Relaxed structures from a DFT study of these cases:
- tetrakis(dimethylamido)hafnium adsorbed on a full inhibitor layer of pivalic acid (bound by tBuCOOH + OH* → C5H9O2* + H2O; 2.8 per nm²) on amorphous SiO2 with 4.1 OH per nm²
- the reaction O-H* + Hf(NMe2)4 → O-Hf(NMe2)3* + HNMe2 (Hf(NMe2)4 = tetrakis(dimethylamido)hafnium) at a full inhibitor layer of pivalic acid (bound by tBuCOOH + OH* → C5H9O2* + H2O; 2.8 per nm²) on amorphous SiO2 with 4.1 OH per nm²
- the reaction [C5H9O2]* + Hf(NMe2)4 → NMe2* + [C5H9O2]Hf(NMe2)3 (Hf(NMe2)4 = tetrakis(dimethylamido)hafnium) at a full inhibitor layer of pivalic acid (bound by tBuCOOH + OH* → C5H9O2* + H2O; 2.8 per nm²) on amorphous SiO2 with 4.1 OH per nm²
- tetrakis(dimethylamido)hafnium adsorbed on a full inhibitor layer of pivalic acid (bound by tBuCOOH + OH* → C5H9O2* + H2O; 2.8 per nm²), less one molecule per cell, on amorphous SiO2 with 4.1 OH per nm²
- the reaction O-H* + Hf(NMe2)4 → O-Hf(NMe2)3* + HNMe2 (Hf(NMe2)4 = tetrakis(dimethylamido)hafnium) at a full inhibitor layer of pivalic acid (bound by tBuCOOH + OH* → C5H9O2* + H2O; 2.8 per nm²), less one molecule per cell, on amorphous SiO2 with 4.1 OH per nm²
- the reaction [C5H9O2]* + Hf(NMe2)4 → NMe2* + [C5H9O2]Hf(NMe2)3 (Hf(NMe2)4 = tetrakis(dimethylamido)hafnium) at a full inhibitor layer of pivalic acid (bound by tBuCOOH + OH* → C5H9O2* + H2O; 2.8 per nm²), less one molecule per cell, on amorphous SiO2 with 4.1 OH per nm²

They can include metastable forms and reference structures, such as a clean host or a free molecule. Learned potentials proposed many of the starting structures, and made any amorphous part.

A slab (C28H68HfN4O64Si29), relaxed in r2SCAN+rVV10 with the first 34 atoms held:
194
Lattice="12.0481 0 0 -0.1842 12.0409 0 0 0 32.5" pbc="T T F"
H 6.495 8.504 6
H 1.397 2.37 6.221
H 5.891 4.253 6.189
H 11.44 11.547 6.236
O 0.269 11.591 6.618
O 0.771 2.226 6.933
O 8.161 3.645 7.092
H 10.633 4.226 7.212
Si 6.606 3.958 7.436
Si 6.571 8.685 7.449
Si 0.771 0.764 7.654
O 7.192 10.182 7.744
H 2.94 4.14 7.884
Si 9.444 3.98 8.027
O 5.941 2.668 8.148
O 7.549 7.546 8.092
O 5.076 8.57 8.086
O 2.237 0.405 8.21
O 6.488 5.182 8.481
O 9.145 0.083 8.704
O 11.695 0.874 8.784
O 9.067 5.368 8.81
O 3.884 10.753 8.875
O 9.703 2.679 8.951
Si 7.654 6.183 8.968
Si 7.948 10.878 9.001
Si 3.326 0.06 9.347
Si 10.2 1.178 9.301
Si 4.285 9.267 9.312
O 8.806 9.659 9.647
O 2.968 8.441 9.835
O 6.863 11.426 10.101
O 5.329 9.28 10.562
O 2.308 11.819 10.685
Si 3 4.297 9.338
O 2.963 5.891 9.499
O 4.472 1.167 9.658
Si 5.359 2.52 9.665
O 4.382 3.757 9.983
O 1.803 3.577 10.164
O 7.29 6.472 10.503
Si 2.832 7.032 10.605
O 6.534 2.626 10.798
O 10.341 1.103 10.905
Si 9.182 9.478 11.218
O 1.409 6.811 11.366
O 10.659 10.014 11.489
O 11.742 3.275 11.584
O 4.133 7.037 11.589
Si 1.313 3.308 11.69
O 9.008 7.967 11.731
Si 7.086 11.503 11.703
O 9.05 3.167 11.795
Si 10.466 2.357 11.937
Si 7.68 7.058 11.943
Si 4.988 8.391 11.924
Si 7.607 2.445 12
Si 2.001 0.289 12.134
O 7.952 0.866 12.067
O 8.137 10.347 12.109
O 1.976 1.92 12.23
O 0.303 11.825 12.267
O 6.425 7.931 12.523
O 1.726 4.57 12.656
O 5.825 11.362 12.705
Si 1.193 6.101 12.824
Si 11.445 10.611 12.768
O 8.059 5.864 12.94
O 4.035 9.242 12.909
O 2.77 11.586 13.207
O 0.309 9.369 13.26
O 10.756 1.792 13.419
O 7.079 2.79 13.503
O 11.741 6.068 13.477
O 1.944 7.176 13.804
O 10.365 11.208 13.855
Si 3.372 10.291 13.96
H 7.796 10.13 14.155
Si 1.152 8.51 14.342
Si 5.927 11.334 14.356
Si 10.29 0.663 14.459
Si 8.54 5.717 14.473
O 9.225 4.28 14.663
O 8.766 1.022 14.842
Si 7.395 1.885 14.822
O 9.629 6.888 14.829
O 7.149 10.39 14.821
O 6.216 0.793 14.937
Si 11.214 6.602 14.938
O 2.292 9.505 14.893
H 4.717 5.2 15.016
H 5.241 7.607 14.97
O 4.541 10.774 14.954
O 1 0.154 15.084
O 7.143 5.997 15.286
O 0.022 7.931 15.361
H 9.437 3.955 15.569
O 11.07 0.766 15.919
C 0.325 0.432 16.047
C 5.103 7.708 16.046
C 4.475 5.289 16.076
O 7.298 2.777 16.194
O 1.222 4.386 16.167
H 3.422 5.562 16.159
O 11.377 5.577 16.2
H 4.08 8.04 16.234
H 5.786 8.482 16.396
H 4.605 4.312 16.548
C 6.798 5.988 16.589
H 2.903 0.57 16.801
C 0.435 5.044 16.793
C 5.337 6.366 16.755
H 8.31 8.649 16.981
O 9.332 3.15 17.059
H 2.141 2.117 17.189
C 8.182 2.814 17.228
H 9.021 10.249 17.23
H 1.557 10.465 17.15
H 7.273 10.041 17.327
C 0.844 0.385 17.47
C 2.217 1.07 17.486
O 7.581 5.707 17.465
H 6.953 0.454 17.639
C 8.224 9.571 17.576
H -0.122 10.397 17.72
H 1.736 7.172 17.784
C 0.826 10.933 17.81
H 5.507 2.466 17.971
H 0.007 7.503 17.95
H 4.557 10.904 18.124
H 11.69 2.063 18.154
C 4.996 6.481 18.236
H 8.613 0.41 18.263
C 0.536 5.402 18.268
C 0.833 6.912 18.343
C 7.609 0.799 18.441
H 2.615 4.778 18.384
H 4.006 6.925 18.353
H 5.164 9.269 18.401
H 10.988 0.488 18.509
H 2.633 1.02 18.496
C 11.927 1.041 18.453
C 7.609 2.336 18.541
H 10.42 5.605 18.501
C 6.181 2.84 18.743
H 6.162 3.928 18.736
H 4.978 5.505 18.72
H 5.718 7.099 18.772
H 9.728 7.739 18.838
H 1.174 10.84 18.842
H 1.465 3.545 18.897
C 1.674 4.615 18.908
C 4.633 10.101 18.874
H 11.051 4.037 18.986
C 11.261 5.106 18.981
N 8.315 9.311 18.991
H 10.431 9.351 19.092
H 3.61 9.749 19.085
C 9.58 8.701 19.349
H 7.235 0.381 19.379
H 0.327 1.058 19.449
H 0.992 7.185 19.389
H 9.511 2.394 19.588
H 5.819 2.496 19.714
C 8.501 2.793 19.691
H 8.56 3.882 19.724
H 1.794 4.929 19.946
H 4.716 0.451 20.025
H 11.332 5.448 20.016
N 5.32 10.536 20.073
H 9.64 8.515 20.43
H 6.696 5.665 20.547
Hf 7.004 9.494 20.529
H 8.083 2.434 20.633
H 8.166 6.628 20.657
C 4.645 11.637 20.711
H 9.345 11.439 20.794
H 3.631 11.358 21.039
C 7.202 6.444 21.138
H 4.559 6.634 21.184
N 6.411 7.656 21.208
H 5.204 11.976 21.586
C 5.105 7.391 21.771
H 4.497 8.3 21.788
C 9.083 11.363 21.852
N 7.929 10.507 22.036
H 7.393 6.024 22.137
H 9.077 0.342 22.221
H 9.965 10.986 22.393
H 5.17 7.009 22.802
C 7.572 10.383 23.433
H 6.711 9.72 23.555
H 7.31 11.358 23.872
H 8.398 9.97 24.032

A slab (C28H68HfN4O64Si29), relaxed in r2SCAN+rVV10 with the first 34 atoms held:
194
Lattice="12.0481 0 0 -0.1842 12.0409 0 0 0 32.5" pbc="T T F"
H 6.495 8.504 6
H 1.397 2.37 6.221
H 5.891 4.253 6.189
H 11.44 11.547 6.236
O 0.269 11.591 6.618
O 0.771 2.226 6.933
O 8.161 3.645 7.092
H 10.633 4.226 7.212
Si 6.606 3.958 7.436
Si 6.571 8.685 7.449
Si 0.771 0.764 7.654
O 7.192 10.182 7.744
H 2.94 4.14 7.884
Si 9.444 3.98 8.027
O 5.941 2.668 8.148
O 7.549 7.546 8.092
O 5.076 8.57 8.086
O 2.237 0.405 8.21
O 6.488 5.182 8.481
O 9.145 0.083 8.704
O 11.695 0.874 8.784
O 9.067 5.368 8.81
O 3.884 10.753 8.875
O 9.703 2.679 8.951
Si 7.654 6.183 8.968
Si 7.948 10.878 9.001
Si 3.326 0.06 9.347
Si 10.2 1.178 9.301
Si 4.285 9.267 9.312
O 8.806 9.659 9.647
O 2.968 8.441 9.835
O 6.863 11.426 10.101
O 5.329 9.28 10.562
O 2.308 11.819 10.685
Si 3.003 4.3 9.332
O 2.994 5.895 9.48
O 4.474 1.164 9.657
Si 5.359 2.518 9.668
O 4.374 3.748 9.987
O 1.787 3.605 10.151
O 7.297 6.451 10.518
Si 2.844 7.028 10.59
O 6.52 2.634 10.817
O 10.338 1.111 10.904
Si 9.2 9.452 11.209
O 1.418 6.792 11.335
O 10.693 9.965 11.442
O 11.729 3.299 11.582
O 4.136 7.044 11.586
Si 1.303 3.322 11.675
O 9.005 7.937 11.733
Si 7.111 11.457 11.721
O 9.033 3.16 11.807
Si 10.461 2.365 11.934
Si 4.968 8.415 11.922
Si 7.595 2.423 12.013
Si 7.649 7.076 11.957
Si 1.992 0.307 12.12
O 7.929 0.85 12.064
O 8.207 10.354 12.09
O 1.967 1.935 12.206
O 0.299 11.831 12.224
O 6.409 7.977 12.512
O 1.746 4.568 12.652
Si 11.471 10.59 12.706
Si 1.218 6.101 12.8
O 5.91 11.241 12.784
O 3.988 9.249 12.894
O 7.887 5.906 13.046
O 0.363 9.36 13.174
O 2.762 11.619 13.196
O 10.774 1.789 13.406
O 11.767 6.055 13.444
O 7.088 2.743 13.538
O 1.962 7.19 13.768
O 10.444 11.181 13.837
H 5.236 6.461 13.873
Si 3.353 10.32 13.941
H 5.538 4.779 14.321
Si 1.169 8.525 14.293
Si 10.341 0.629 14.426
H 3.897 5.427 14.372
Si 5.975 11.21 14.442
Si 8.572 5.69 14.483
O 9.298 4.267 14.562
C 4.945 5.665 14.551
O 9.65 6.885 14.711
O 8.809 0.957 14.803
Si 7.429 1.793 14.822
Si 11.228 6.627 14.875
O 2.262 9.545 14.88
O 4.504 10.771 14.949
O 1.085 0.515 14.986
O 6.27 0.7 14.973
O 7.101 10.213 14.955
O 0.021 7.959 15.299
H 9.508 3.878 15.443
O 7.471 5.767 15.706
H 4.494 8.155 15.73
H 9.441 9.481 15.762
O 11.11 0.76 15.893
H 7.312 9.957 15.928
C 0.405 0.656 15.974
C 5.098 6.087 16.009
H 3.178 7.024 16.088
O 7.351 2.667 16.223
O 1.486 5.127 16.231
O 11.365 5.656 16.2
C 4.208 7.286 16.326
C 6.527 6.424 16.364
H 5.343 4.02 16.637
H 3.013 0.787 16.674
H 3.678 4.625 16.654
H 9.201 8.022 16.725
C 0.501 5.458 16.842
C 9.272 9.107 16.781
H 8.377 11.688 16.82
C 4.714 4.876 16.881
H 2.281 2.361 17.007
O 9.416 3.125 16.953
H 1.517 10.681 17.125
C 8.26 2.845 17.2
H 5.465 10.623 17.235
C 2.345 1.324 17.347
O 6.835 7.164 17.292
C 0.958 0.677 17.386
H 4.265 7.571 17.379
H 10.173 9.36 17.363
N 8.071 9.658 17.39
H 3.79 10.156 17.488
C 8.293 11.06 17.718
C 0.886 11.242 17.815
H 4.797 5.095 17.945
H -0.051 7.865 17.915
H -0.1 10.772 17.855
H 11.878 2.435 17.99
H 1.689 7.554 18.042
C 4.687 10.538 17.994
H 6.415 1.06 18.236
H 5.577 2.605 18.176
C 0.029 1.42 18.339
C 0.45 5.771 18.329
H 9.215 11.198 18.3
H 7.468 11.445 18.323
H 11.118 0.912 18.426
H 2.777 1.316 18.351
C 0.709 7.288 18.443
H 4.455 11.552 18.354
H 6.871 4.79 18.451
H 10.35 6.07 18.475
C 7.71 2.771 18.613
H 2.535 5.259 18.641
C 6.364 2.051 18.684
H 10.857 4.405 18.758
H 1.33 11.191 18.812
C 11.127 5.449 18.923
H 1.42 3.932 18.977
Hf 6.882 8.697 18.96
C 7.561 4.228 19.074
H 8.521 4.741 19.08
C 1.558 5.012 19.055
N 5.112 9.673 19.074
H 8.861 1.035 19.276
H 0.486 1.472 19.33
H 4.537 6.812 19.396
H 9.926 9.095 19.444
C 8.732 2.087 19.527
H 9.7 2.58 19.47
H 0.681 7.565 19.5
H 6.077 1.937 19.732
H 3.16 9.229 19.753
H 11.145 5.641 19.998
H 7.164 4.226 20.089
H 1.551 5.285 20.112
C 4.119 9.626 20.123
H 5.232 5.372 20.163
C 5.138 6.468 20.242
N 6.412 7.149 20.292
N 8.097 9.531 20.381
C 9.539 9.516 20.376
H 9.969 10.527 20.488
H 3.916 10.633 20.521
H 8.373 2.148 20.556
H 4.452 8.995 20.946
H 4.547 6.658 21.153
H 9.944 8.911 21.205
C 7.128 6.763 21.488
H 8.108 7.239 21.52
H 7.277 5.675 21.56
H 6.499 10.054 21.638
C 7.59 10.081 21.618
H 7.901 11.13 21.747
H 6.577 7.058 22.397
H 7.956 9.526 22.497

A slab (C28H68HfN4O64Si29), relaxed in r2SCAN+rVV10 with the first 34 atoms held:
194
Lattice="12.0481 0 0 -0.1842 12.0409 0 0 0 32.5" pbc="T T F"
H 6.495 8.504 6
H 1.397 2.37 6.221
H 5.891 4.253 6.189
H 11.44 11.547 6.236
O 0.269 11.591 6.618
O 0.771 2.226 6.933
O 8.161 3.645 7.092
H 10.633 4.226 7.212
Si 6.606 3.958 7.436
Si 6.571 8.685 7.449
Si 0.771 0.764 7.654
O 7.192 10.182 7.744
H 2.94 4.14 7.884
Si 9.444 3.98 8.027
O 5.941 2.668 8.148
O 7.549 7.546 8.092
O 5.076 8.57 8.086
O 2.237 0.405 8.21
O 6.488 5.182 8.481
O 9.145 0.083 8.704
O 11.695 0.874 8.784
O 9.067 5.368 8.81
O 3.884 10.753 8.875
O 9.703 2.679 8.951
Si 7.654 6.183 8.968
Si 7.948 10.878 9.001
Si 3.326 0.06 9.347
Si 10.2 1.178 9.301
Si 4.285 9.267 9.312
O 8.806 9.659 9.647
O 2.968 8.441 9.835
O 6.863 11.426 10.101
O 5.329 9.28 10.562
O 2.308 11.819 10.685
Si 3 4.303 9.338
O 2.964 5.897 9.497
O 4.472 1.168 9.659
Si 5.357 2.522 9.664
O 4.38 3.759 9.983
O 1.802 3.59 10.168
O 7.29 6.473 10.503
Si 2.832 7.033 10.608
O 6.534 2.635 10.795
O 10.344 1.106 10.905
Si 9.192 9.48 11.215
O 1.411 6.801 11.373
O 10.67 10.018 11.483
O 11.744 3.284 11.585
O 4.136 7.037 11.59
Si 1.317 3.315 11.694
O 9.016 7.968 11.725
Si 7.095 11.496 11.704
O 9.05 3.172 11.788
Si 10.468 2.365 11.931
Si 7.684 7.065 11.94
Si 4.988 8.393 11.924
Si 7.608 2.45 11.993
Si 2.009 0.295 12.136
O 7.942 0.869 12.061
O 8.161 10.358 12.111
O 1.982 1.925 12.225
O 0.314 11.824 12.274
O 6.428 7.939 12.52
O 1.731 4.568 12.672
O 5.848 11.323 12.718
Si 1.202 6.101 12.841
Si 11.453 10.61 12.764
O 8.063 5.873 12.942
O 4.026 9.24 12.904
O 2.784 11.595 13.207
O 0.307 9.362 13.26
O 10.752 1.804 13.415
O 7.087 2.795 13.498
O 11.761 6.053 13.52
O 1.954 7.191 13.8
O 10.392 11.212 13.867
Si 3.377 10.294 13.956
Si 1.161 8.517 14.346
H 7.842 10.143 14.265
Si 5.938 11.311 14.369
Si 10.3 0.671 14.455
Si 8.539 5.768 14.481
O 9.212 4.333 14.718
H 4.968 7.18 14.748
O 8.763 0.998 14.818
Si 7.395 1.868 14.803
H 4.955 4.698 14.818
O 9.638 6.943 14.794
O 6.21 0.785 14.912
O 2.284 9.531 14.894
O 7.145 10.374 14.89
O 1.035 0.44 15.028
Si 11.212 6.629 14.956
O 4.548 10.756 14.955
O 7.156 6.097 15.291
O 0.042 7.943 15.379
H 9.385 4.009 15.634
C 4.584 4.764 15.843
H 3.499 4.853 15.819
C 4.756 7.263 15.813
O 11.069 0.803 15.919
H 3.681 7.402 15.937
C 0.361 0.636 16.011
O 7.315 2.748 16.177
H 5.263 8.152 16.196
O 11.297 5.651 16.272
H 4.843 3.842 16.369
O 1.358 4.944 16.468
C 6.678 5.825 16.522
C 5.175 5.995 16.562
H 2.934 0.978 16.687
C 0.358 5.351 17
H 2.092 2.469 17.143
O 9.311 3.149 17.097
H 1.723 10.775 17.113
C 8.188 2.716 17.217
H 8.374 9.524 17.191
H 7.273 0.181 17.331
C 0.914 0.652 17.422
C 2.242 1.419 17.407
O 7.389 5.461 17.427
H 5.732 10.161 17.511
H 4.021 9.731 17.652
H 0.061 10.629 17.719
H 5.577 1.954 17.815
H 8.957 7.94 17.765
H 7.238 8.316 17.806
C 0.982 11.216 17.781
H 8.929 0.314 17.945
C 4.695 6.063 18.005
H 3.612 6.193 18.008
H -0.095 7.781 18.024
C 8.237 8.749 17.96
H 4.546 11.387 17.988
H 11.676 2.271 18.105
C 4.829 10.328 18.104
C 7.882 0.523 18.169
H 1.604 7.343 18.261
C 11.982 1.27 18.414
H 2.695 1.373 18.401
H 11.081 0.665 18.506
C 7.661 2.024 18.452
C 0.214 5.661 18.482
H 10.113 6.062 18.455
H 5.146 6.903 18.542
H 4.932 5.151 18.552
C 0.584 7.155 18.605
C 6.171 2.289 18.666
H 5.988 3.352 18.827
H 9.937 10.61 18.846
H 1.355 11.156 18.806
H 10.526 4.404 18.862
H 2.214 4.912 18.912
C 10.835 5.442 18.985
H 7.409 11.985 19.05
H 0.924 3.762 19.259
C 1.198 4.817 19.29
N 8.363 9.282 19.304
H 0.404 1.331 19.399
H 9.528 2.229 19.548
H 10.452 9.046 19.489
N 5.048 9.982 19.49
H 5.838 1.743 19.552
C 9.673 9.82 19.566
C 8.47 2.458 19.672
H 0.512 7.449 19.655
H 8.368 3.531 19.842
H 10.793 5.692 20.049
H 3.015 9.576 19.952
H 6.869 5.346 20.096
H 3.526 11.254 20.228
H 1.181 5.142 20.332
H 8.231 6.45 20.296
C 3.858 10.204 20.284
Hf 6.679 9.161 20.416
H 8.102 1.929 20.554
H 9.717 10.25 20.569
C 7.303 6.108 20.759
H 4.629 6.042 20.905
N 6.394 7.217 20.956
H 4.044 9.982 21.342
H 6.261 11.976 21.299
C 5.144 6.782 21.539
H 7.554 5.617 21.713
H 4.46 7.626 21.677
N 6.953 10.186 22.154
C 6.637 11.596 22.254
H 7.702 0.154 22.532
H 5.297 6.317 22.525
H 5.862 11.788 23.015
H 7.594 8.576 23.329
C 7.395 9.645 23.421
H 8.316 10.136 23.773
H 6.637 9.784 24.208

A slab (C20H44O64Si29), relaxed in r2SCAN+rVV10 with the first 34 atoms held:
157
Lattice="12.0481 0 0 -0.1842 12.0409 0 0 0 27.5" pbc="T T F"
H 6.495 8.504 6
H 1.397 2.37 6.221
H 5.891 4.253 6.189
H 11.44 11.547 6.235
O 0.269 11.591 6.618
O 0.771 2.226 6.933
O 8.161 3.645 7.092
H 10.633 4.226 7.212
Si 6.606 3.958 7.436
Si 6.571 8.685 7.449
Si 0.771 0.764 7.654
O 7.192 10.182 7.743
H 2.94 4.14 7.884
Si 9.444 3.98 8.027
O 5.941 2.668 8.148
O 7.549 7.546 8.092
O 5.076 8.57 8.086
O 2.237 0.405 8.21
O 6.488 5.182 8.481
O 9.145 0.083 8.704
O 11.695 0.874 8.784
O 9.067 5.368 8.81
O 3.884 10.753 8.875
O 9.703 2.679 8.951
Si 7.654 6.183 8.968
Si 7.948 10.878 9
Si 3.326 0.06 9.347
Si 10.2 1.178 9.301
Si 4.285 9.267 9.312
O 8.806 9.659 9.647
O 2.968 8.441 9.835
O 6.863 11.426 10.101
O 5.329 9.28 10.562
O 2.308 11.819 10.685
Si 3.001 4.298 9.337
O 2.965 5.891 9.498
O 4.471 1.167 9.659
Si 5.357 2.521 9.662
O 4.382 3.757 9.983
O 1.805 3.577 10.162
O 7.295 6.466 10.508
Si 2.831 7.032 10.604
O 6.538 2.631 10.786
O 10.339 1.104 10.905
Si 9.186 9.477 11.218
O 1.407 6.808 11.361
O 10.665 10.007 11.494
O 11.743 3.279 11.575
O 4.131 7.039 11.59
Si 1.314 3.31 11.687
O 9.005 7.966 11.732
Si 7.092 11.501 11.703
O 9.051 3.174 11.787
Si 10.467 2.364 11.929
Si 7.675 7.061 11.948
Si 4.985 8.394 11.925
Si 7.607 2.453 11.987
Si 1.999 0.289 12.133
O 7.944 0.872 12.065
O 8.15 10.355 12.109
O 1.974 1.921 12.23
O 0.3 11.829 12.265
O 6.422 7.939 12.523
O 1.725 4.571 12.653
O 5.839 11.342 12.712
Si 1.194 6.103 12.823
Si 11.442 10.617 12.772
O 4.033 9.243 12.911
O 8.038 5.88 12.969
O 2.766 11.587 13.209
O 0.308 9.381 13.278
O 10.755 1.808 13.414
O 7.073 2.81 13.483
O 11.743 6.07 13.478
O 1.947 7.184 13.793
O 10.354 11.223 13.849
Si 3.375 10.293 13.962
H 7.834 10.169 14.233
Si 1.161 8.513 14.346
Si 10.28 0.679 14.449
Si 5.933 11.337 14.363
Si 8.523 5.76 14.503
O 9.18 4.312 14.715
O 8.756 1.041 14.829
Si 7.381 1.9 14.797
O 9.64 6.911 14.829
O 6.203 0.81 14.909
Si 11.221 6.608 14.937
O 2.303 9.503 14.901
O 7.159 10.419 14.873
O 4.545 10.778 14.953
O 0.973 0.121 15.075
H 4.637 5.623 15.221
O 7.146 6.108 15.336
H 5.472 7.988 15.302
O 0.039 7.927 15.369
H 9.386 3.993 15.623
O 11.063 0.796 15.908
C 0.317 0.461 16.031
O 7.269 2.791 16.167
O 1.358 4.637 16.169
O 11.378 5.582 16.205
C 4.496 5.644 16.302
C 5.341 7.996 16.383
H 3.482 5.992 16.499
H 4.338 8.365 16.606
H 2.906 0.647 16.708
H 4.579 4.623 16.682
C 6.899 6.082 16.663
C 0.48 5.16 16.803
H 6.065 8.698 16.802
H 2.157 2.214 17.04
C 5.504 6.59 16.973
O 9.279 3.11 17.099
C 8.125 2.769 17.219
H 1.537 10.552 17.203
C 0.866 0.5 17.443
C 2.24 1.181 17.385
H 7.12 0.293 17.529
O 7.712 5.68 17.461
H 5.461 2.153 17.783
H 1.752 7.246 17.905
H -0.108 10.546 17.869
C 0.85 11.072 17.872
H 11.741 2.228 18.044
H 0.016 7.579 17.963
H 8.728 0.41 18.265
C 0.521 5.474 18.291
C 7.68 0.69 18.378
H 2.684 1.183 18.384
C 11.978 1.226 18.402
C 0.815 6.983 18.402
H 11.036 0.689 18.517
C 7.521 2.221 18.493
H 2.605 4.879 18.463
H 10.413 5.745 18.517
C 5.292 6.634 18.482
C 6.037 2.57 18.609
H 5.895 3.651 18.621
H 4.291 7.017 18.696
H 1.46 3.613 18.905
H 10.966 4.116 18.872
H 5.382 5.646 18.934
H 1.253 11.04 18.886
C 1.649 4.685 18.95
C 11.226 5.17 18.96
H 6.022 7.287 18.962
H 7.292 0.227 19.288
H 0.401 1.305 19.384
H 5.647 2.163 19.544
H 0.904 7.244 19.459
H 9.353 2.466 19.631
C 8.303 2.75 19.692
H 8.246 3.839 19.736
H 1.728 4.975 20
H 11.294 5.42 20.021
H 7.884 2.338 20.611

A slab (C20H44O64Si29), relaxed in r2SCAN+rVV10 with the first 34 atoms held:
157
Lattice="12.0481 0 0 -0.1842 12.0409 0 0 0 27.5" pbc="T T F"
H 6.495 8.504 6
H 1.397 2.37 6.221
H 5.891 4.253 6.189
H 11.44 11.547 6.235
O 0.269 11.591 6.618
O 0.771 2.226 6.933
O 8.161 3.645 7.092
H 10.633 4.226 7.212
Si 6.606 3.958 7.436
Si 6.571 8.685 7.449
Si 0.771 0.764 7.654
O 7.192 10.182 7.743
H 2.94 4.14 7.884
Si 9.444 3.98 8.027
O 5.941 2.668 8.148
O 7.549 7.546 8.092
O 5.076 8.57 8.086
O 2.237 0.405 8.21
O 6.488 5.182 8.481
O 9.145 0.083 8.704
O 11.695 0.874 8.784
O 9.067 5.368 8.81
O 3.884 10.753 8.875
O 9.703 2.679 8.951
Si 7.654 6.183 8.968
Si 7.948 10.878 9
Si 3.326 0.06 9.347
Si 10.2 1.178 9.301
Si 4.285 9.267 9.312
O 8.806 9.659 9.647
O 2.968 8.441 9.835
O 6.863 11.426 10.101
O 5.329 9.28 10.562
O 2.308 11.819 10.685
Si 2.999 4.303 9.334
O 2.972 5.897 9.485
O 4.471 1.168 9.659
Si 5.355 2.522 9.663
O 4.375 3.756 9.983
O 1.793 3.601 10.161
O 7.311 6.452 10.52
Si 2.834 7.031 10.597
O 6.527 2.642 10.796
O 10.34 1.105 10.904
Si 9.197 9.471 11.213
O 1.412 6.799 11.357
O 10.685 9.997 11.455
O 11.738 3.293 11.582
O 4.133 7.035 11.584
Si 1.311 3.321 11.685
O 9.015 7.958 11.734
Si 7.102 11.475 11.714
O 9.045 3.171 11.776
Si 10.464 2.367 11.926
Si 4.978 8.399 11.919
Si 7.604 2.448 11.989
Si 7.676 7.072 11.958
Si 2.008 0.303 12.131
O 7.917 0.868 12.074
O 8.188 10.363 12.093
O 1.976 1.933 12.214
O 0.322 11.812 12.261
O 6.414 7.947 12.512
O 1.738 4.572 12.664
Si 11.458 10.594 12.736
O 5.87 11.268 12.745
Si 1.215 6.108 12.826
O 4 9.233 12.898
O 7.992 5.91 13.027
O 0.309 9.341 13.228
O 2.796 11.621 13.201
O 10.752 1.795 13.401
O 7.106 2.812 13.502
O 11.775 6.062 13.504
O 1.968 7.2 13.785
Si 3.373 10.31 13.94
O 10.426 11.201 13.853
H 4.516 6.014 13.992
Si 1.167 8.524 14.324
Si 10.31 0.65 14.432
Si 5.955 11.288 14.4
Si 8.606 5.696 14.501
O 9.355 4.278 14.621
H 5.199 4.522 14.661
O 8.785 1.002 14.82
Si 7.41 1.851 14.781
O 9.672 6.885 14.841
O 6.217 0.785 14.88
C 4.559 5.379 14.878
O 2.26 9.568 14.876
O 1.074 0.6 14.959
Si 11.255 6.615 14.956
O 7.202 10.479 14.997
O 4.544 10.737 14.952
H 3.551 5.022 15.091
H 7.129 9.515 15.092
O 0.063 7.943 15.371
H 9.491 3.942 15.535
O 6.727 7.818 15.466
O 7.361 5.681 15.589
H 4.131 8.028 15.577
C 6.448 6.667 15.712
O 11.098 0.786 15.89
C 0.398 0.67 15.955
C 5.079 6.159 16.104
O 7.334 2.707 16.177
O 11.423 5.619 16.256
C 4.173 7.34 16.417
O 1.538 5.092 16.475
H 3.165 6.974 16.617
H 2.726 11.97 16.744
H 2.761 1.68 16.888
C 0.51 5.452 16.987
O 9.282 3.23 17.127
H 5.815 4.365 17.069
C 8.203 2.685 17.208
H 7.676 0.02 17.266
C 2.459 0.729 17.331
C 5.17 5.209 17.299
H 4.531 7.898 17.285
H 0.768 10.467 17.348
C 0.937 0.605 17.369
H 4.169 4.829 17.517
H 5.707 1.573 17.71
H 0.61 2.705 17.77
H 9.265 0.388 17.949
C 0.343 11.278 17.942
H 11.386 7.701 18.014
H 11.307 11.163 17.965
C 8.19 0.442 18.131
H 1.1 7.825 18.111
C 0.331 1.739 18.197
H 11.292 1.682 18.22
H 5.55 5.718 18.189
H 2.852 0.676 18.348
C 7.744 1.893 18.418
H 10.225 5.507 18.485
C 0.336 5.803 18.457
C 0.222 7.337 18.538
C 6.226 1.925 18.601
H 5.872 2.93 18.833
H 2.466 5.843 18.875
H 11.14 4.086 18.971
C 11.109 5.173 19.026
H 0.724 11.188 18.962
H 7.765 11.869 19.001
H 1.718 4.269 19.146
H 0.713 1.693 19.219
C 1.566 5.345 19.237
H 5.96 1.272 19.434
H 9.533 2.342 19.572
H 0.145 7.625 19.588
C 8.45 2.416 19.668
H 8.199 3.463 19.852
H 11.01 5.464 20.075
H 1.437 5.589 20.293
H 8.137 1.83 20.533
